Relaxed structures from a DFT study of these cases:
- Ag (Fm-3m)
- pseudomorphic Ag on Pd(100)

They can include metastable forms and reference structures, such as a clean host or a free molecule. Learned potentials proposed many of the starting structures, and made any amorphous part.

A clean slab (Pd9, net moment 3.6 μB), relaxed in r2SCAN+rVV10 with the first 2 atoms held:
9
Lattice="2.7509 0 0 0 2.7509 0 0 0 37.6" pbc="T T F"
Pd 0 0 2
Pd 1.375 1.375 3.945
Pd 0 0 5.885
Pd 1.375 1.375 7.836
Pd 0 0 9.789
Pd 1.375 1.375 11.742
Pd 0 0 13.693
Pd 1.375 1.375 15.634
Pd 0 0 17.559

Whole layers (AgPd9, net moment 3.4 μB), relaxed in r2SCAN+rVV10 with the first 2 atoms held:
10
Lattice="2.7509 0 0 0 2.7509 0 0 0 37.6" pbc="T T F"
Pd 0 0 2
Pd 1.375 1.375 3.945
Pd 0 0 5.885
Pd 1.375 1.375 7.837
Pd 0 0 9.79
Pd 1.375 1.375 11.742
Pd 0 0 13.688
Pd 1.375 1.375 15.635
Pd 0 0 17.601
Ag 1.375 1.375 19.631

A clean slab (Pd9), relaxed in PBEsol with the first 2 atoms held:
9
Lattice="2.7403 0 0 0 2.7403 0 0 0 37.4549" pbc="T T F"
Pd 0 0 1.992
Pd 1.37 1.37 3.93
Pd 0 0 5.861
Pd 1.37 1.37 7.797
Pd 0 0 9.735
Pd 1.37 1.37 11.673
Pd 0 0 13.609
Pd 1.37 1.37 15.541
Pd 0 0 17.447

Whole layers (AgPd9), relaxed in PBEsol with the first 2 atoms held:
10
Lattice="2.7403 0 0 0 2.7403 0 0 0 37.4549" pbc="T T F"
Pd 0 0 1.992
Pd 1.37 1.37 3.93
Pd 0 0 5.861
Pd 1.37 1.37 7.797
Pd 0 0 9.734
Pd 1.37 1.37 11.671
Pd 0 0 13.605
Pd 1.37 1.37 15.544
Pd 0 0 17.495
Ag 1.37 1.37 19.511

A clean slab (Pd9), relaxed in rev-vdW-DF2 with the first 2 atoms held:
9
Lattice="2.769 0 0 0 2.769 0 0 0 37.8474" pbc="T T F"
Pd 0 0 2.013
Pd 1.385 1.385 3.971
Pd 0 0 5.923
Pd 1.385 1.385 7.879
Pd 0 0 9.837
Pd 1.385 1.385 11.796
Pd 0 0 13.752
Pd 1.385 1.385 15.704
Pd 0 0 17.639

Whole layers (AgPd9), relaxed in rev-vdW-DF2 with the first 2 atoms held:
10
Lattice="2.769 0 0 0 2.769 0 0 0 37.8474" pbc="T T F"
Pd 0 0 2.013
Pd 1.385 1.385 3.971
Pd 0 0 5.922
Pd 1.385 1.385 7.879
Pd 0 0 9.837
Pd 1.385 1.385 11.795
Pd 0 0 13.747
Pd 1.385 1.385 15.707
Pd 0 0 17.681
Ag 1.385 1.385 19.729

A clean slab (Pd9, net moment 2.6 μB), relaxed in RPBE with the first 2 atoms held:
9
Lattice="2.8144 0 0 0 2.8144 0 0 0 38.4671" pbc="T T F"
Pd 0 0 2.046
Pd 1.407 1.407 4.036
Pd 0 0 6.018
Pd 1.407 1.407 8.01
Pd 0 0 10.004
Pd 1.407 1.407 11.998
Pd 0 0 13.99
Pd 1.407 1.407 15.973
Pd 0 0 17.937

Whole layers (AgPd9, net moment 2.3 μB), relaxed in RPBE with the first 2 atoms held:
10
Lattice="2.8144 0 0 0 2.8144 0 0 0 38.4671" pbc="T T F"
Pd 0 0 2.046
Pd 1.407 1.407 4.036
Pd 0 0 6.018
Pd 1.407 1.407 8.01
Pd 0 0 10.004
Pd 1.407 1.407 11.997
Pd 0 0 13.984
Pd 1.407 1.407 15.976
Pd 0 0 17.983
Ag 1.407 1.407 20.065

Whole layers (Ag2Pd9, net moment 3.3 μB), relaxed in r2SCAN+rVV10 with the first 2 atoms held:
11
Lattice="2.7509 0 0 0 2.7509 0 0 0 37.6" pbc="T T F"
Pd 0 0 2
Pd 1.375 1.375 3.945
Pd 2.75 2.75 5.886
Pd 1.374 1.374 7.839
Pd 2.749 2.749 9.794
Pd 1.372 1.372 11.747
Pd 2.747 2.747 13.692
Pd 1.371 1.371 15.643
Pd 2.747 2.747 17.606
Ag 1.371 1.371 19.661
Ag 2.746 2.746 21.801

Whole layers (Ag2Pd9), relaxed in PBEsol with the first 2 atoms held:
11
Lattice="2.7403 0 0 0 2.7403 0 0 0 37.4549" pbc="T T F"
Pd 0 0 1.992
Pd 1.37 1.37 3.93
Pd 2.74 2.74 5.862
Pd 1.369 1.369 7.798
Pd 2.739 2.739 9.736
Pd 1.369 1.369 11.673
Pd 2.738 2.738 13.608
Pd 1.368 1.368 15.55
Pd 2.738 2.738 17.498
Ag 1.368 1.368 19.544
Ag 2.738 2.738 21.655

Whole layers (Ag2Pd9), relaxed in rev-vdW-DF2 with the first 2 atoms held:
11
Lattice="2.769 0 0 0 2.769 0 0 0 37.8474" pbc="T T F"
Pd 0 0 2.013
Pd 1.385 1.385 3.971
Pd 0 0 5.923
Pd 1.384 1.384 7.88
Pd 2.769 2.769 9.838
Pd 1.384 1.384 11.795
Pd 2.768 2.768 13.751
Pd 1.384 1.384 15.715
Pd 2.768 2.768 17.686
Ag 1.383 1.383 19.755
Ag 2.768 2.768 21.913

Whole layers (Ag2Pd9, net moment 2.2 μB), relaxed in RPBE with the first 2 atoms held:
11
Lattice="2.8144 0 0 0 2.8144 0 0 0 38.4671" pbc="T T F"
Pd 0 0 2.046
Pd 1.407 1.407 4.036
Pd 0 0 6.019
Pd 1.408 1.408 8.012
Pd 0.001 0.001 10.006
Pd 1.409 1.409 11.999
Pd 0.002 0.002 13.987
Pd 1.409 1.409 15.984
Pd 0.002 0.002 17.988
Ag 1.409 1.409 20.102
Ag 0.002 0.002 22.328

Whole layers (Ag3Pd9, net moment 3.3 μB), relaxed in r2SCAN+rVV10 with the first 2 atoms held:
12
Lattice="2.7509 0 0 0 2.7509 0 0 0 37.6" pbc="T T F"
Pd 0 0 2
Pd 1.375 1.375 3.945
Pd 0.002 0.002 5.885
Pd 1.379 1.379 7.837
Pd 0.006 0.006 9.791
Pd 1.383 1.383 11.743
Pd 0.009 0.009 13.687
Pd 1.386 1.386 15.636
Pd 0.011 0.011 17.601
Ag 1.386 1.386 19.649
Ag 0.011 0.011 21.808
Ag 1.386 1.386 23.951

Whole layers (Ag3Pd9), relaxed in PBEsol with the first 2 atoms held:
12
Lattice="2.7403 0 0 0 2.7403 0 0 0 37.4549" pbc="T T F"
Pd 0 0 1.992
Pd 1.37 1.37 3.93
Pd 0.001 0.001 5.861
Pd 1.371 1.371 7.798
Pd 0.002 0.002 9.735
Pd 1.372 1.372 11.671
Pd 0.003 0.003 13.606
Pd 1.373 1.373 15.548
Pd 0.003 0.003 17.499
Ag 1.373 1.373 19.538
Ag 0.003 0.003 21.679
Ag 1.374 1.374 23.794

Whole layers (Ag3Pd9), relaxed in rev-vdW-DF2 with the first 2 atoms held:
12
Lattice="2.769 0 0 0 2.769 0 0 0 37.8474" pbc="T T F"
Pd 0 0 2.013
Pd 1.385 1.385 3.971
Pd 0.001 0.001 5.923
Pd 1.386 1.386 7.88
Pd 0.002 0.002 9.838
Pd 1.387 1.387 11.794
Pd 0.003 0.003 13.749
Pd 1.388 1.388 15.713
Pd 0.004 0.004 17.686
Ag 1.388 1.388 19.75
Ag 0.004 0.004 21.925
Ag 1.388 1.388 24.086

Whole layers (Ag3Pd9, net moment 2.2 μB), relaxed in RPBE with the first 2 atoms held:
12
Lattice="2.8144 0 0 0 2.8144 0 0 0 38.4671" pbc="T T F"
Pd 0 0 2.046
Pd 1.407 1.407 4.036
Pd 2.814 2.814 6.019
Pd 1.406 1.406 8.011
Pd 2.813 2.813 10.005
Pd 1.405 1.405 11.997
Pd 2.812 2.812 13.985
Pd 1.405 1.405 15.981
Pd 2.813 2.813 17.988
Ag 1.406 1.406 20.097
Ag 2.814 2.814 22.344
Ag 1.407 1.407 24.569

Whole layers (AgPd9, net moment 3 μB), relaxed in r2SCAN+rVV10 with the first 2 atoms held:
10
Lattice="2.7509 0 0 0 2.7509 0 0 0 37.6" pbc="T T F"
Pd 0 0 2
Pd 1.375 1.375 3.945
Pd 0 0 5.885
Pd 1.375 1.375 7.839
Pd 0 0 9.792
Pd 1.375 1.375 11.741
Pd 0 0 13.686
Pd 1.375 1.375 15.639
Ag 0 0 17.709
Pd 1.375 1.375 19.742

Whole layers (AgPd9), relaxed in PBEsol with the first 2 atoms held:
10
Lattice="2.7403 0 0 0 2.7403 0 0 0 37.4549" pbc="T T F"
Pd 0 0 1.992
Pd 1.37 1.37 3.93
Pd 0 0 5.862
Pd 1.37 1.37 7.798
Pd 0 0 9.733
Pd 1.37 1.37 11.669
Pd 0 0 13.608
Pd 1.37 1.37 15.549
Ag 0 0 17.604
Pd 1.37 1.37 19.619

Whole layers (AgPd9), relaxed in rev-vdW-DF2 with the first 2 atoms held:
10
Lattice="2.769 0 0 0 2.769 0 0 0 37.8474" pbc="T T F"
Pd 0 0 2.013
Pd 1.385 1.385 3.971
Pd 0 0 5.923
Pd 1.385 1.385 7.88
Pd 0 0 9.836
Pd 1.385 1.385 11.792
Pd 0 0 13.753
Pd 1.385 1.385 15.717
Ag 0 0 17.799
Pd 1.385 1.385 19.847

Whole layers (AgPd9, net moment 2 μB), relaxed in RPBE with the first 2 atoms held:
10
Lattice="2.8144 0 0 0 2.8144 0 0 0 38.4671" pbc="T T F"
Pd 0 0 2.046
Pd 1.407 1.407 4.036
Pd 0 0 6.02
Pd 1.407 1.407 8.014
Pd 0 0 10.007
Pd 1.407 1.407 11.998
Pd 0 0 13.991
Pd 1.407 1.407 15.988
Ag 0 0 18.122
Pd 1.407 1.407 20.212
